Relaxed surfaces of Zr3Al4O12 (P4/nbm)

Miller indices refer to the conventional cell with roughly a = 9.6 Å, c = 4.7 Å. A slab's termination, or an adsorbate's site, needn't be the most stable one. Unless it was free, the lattice is the bulk crystal's, which may come from another functional.

A (110) slab (16 Al, 48 O and 12 Zr atoms), relaxed in r2SCAN:
76
Lattice="4.7889 0 0 0 13.623 0 0 0 28.623" pbc="T T F"
O 0.98 1.422 7.53
O 3.809 12.201 7.53
Zr 2.394 0 7.802
Al 0.065 1.825 8.97
Al 4.724 11.798 8.97
O 3.625 6.246 9.144
O 1.164 7.377 9.144
O 3.507 0.699 9.245
O 1.282 12.924 9.245
O 3.892 3.29 9.256
O 0.896 10.333 9.256
Al 4.488 4.886 9.638
Al 0.301 8.737 9.638
O 1.372 4.81 10.059
O 3.417 8.813 10.059
O 1.226 1.721 10.324
O 3.563 11.902 10.324
Zr 2.394 6.812 10.51
Zr 2.328 3.281 10.95
Zr 2.461 10.342 10.95
Zr 2.394 0 11.084
O 3.698 4.875 11.358
O 1.091 8.748 11.358
O 3.486 1.764 11.706
O 1.303 11.859 11.706
O 1.315 6.087 12.548
O 3.474 7.536 12.548
O 0.871 3.35 12.604
O 3.918 10.273 12.604
Al 0.04 4.92 12.692
Al 4.749 8.703 12.692
O 1.269 0.639 12.866
Al 4.771 1.814 12.879
Al 0.018 11.809 12.879
O 3.52 12.984 12.866
Zr 2.394 6.812 14.108
O 3.916 5.153 14.181
O 0.873 8.47 14.181
O 3.916 1.659 14.442
O 0.873 11.964 14.442
Zr 2.394 0 14.515
Al 4.771 4.998 15.744
Al 0.018 8.625 15.744
O 1.269 6.172 15.757
O 3.52 7.451 15.757
Al 0.04 1.892 15.931
Al 4.749 11.731 15.931
O 0.871 3.462 16.019
O 3.918 10.161 16.019
O 1.315 0.724 16.075
O 3.474 12.899 16.075
O 3.486 5.047 16.917
O 1.303 8.576 16.917
O 3.698 1.936 17.265
O 1.091 11.687 17.265
Zr 2.394 6.812 17.539
Zr 2.328 3.53 17.673
Zr 2.461 10.093 17.673
Zr 2.394 0 18.113
O 1.226 5.09 18.299
O 3.563 8.533 18.299
O 1.372 2.001 18.564
O 3.417 11.622 18.564
Al 4.488 1.925 18.985
Al 0.301 11.698 18.985
O 3.892 3.521 19.367
O 3.507 6.112 19.378
O 1.282 7.511 19.378
O 0.896 10.102 19.367
O 3.625 0.565 19.479
O 1.164 13.058 19.479
Al 0.065 4.987 19.653
Al 4.724 8.636 19.653
Zr 2.394 6.812 20.821
O 0.98 5.389 21.093
O 3.809 8.234 21.093
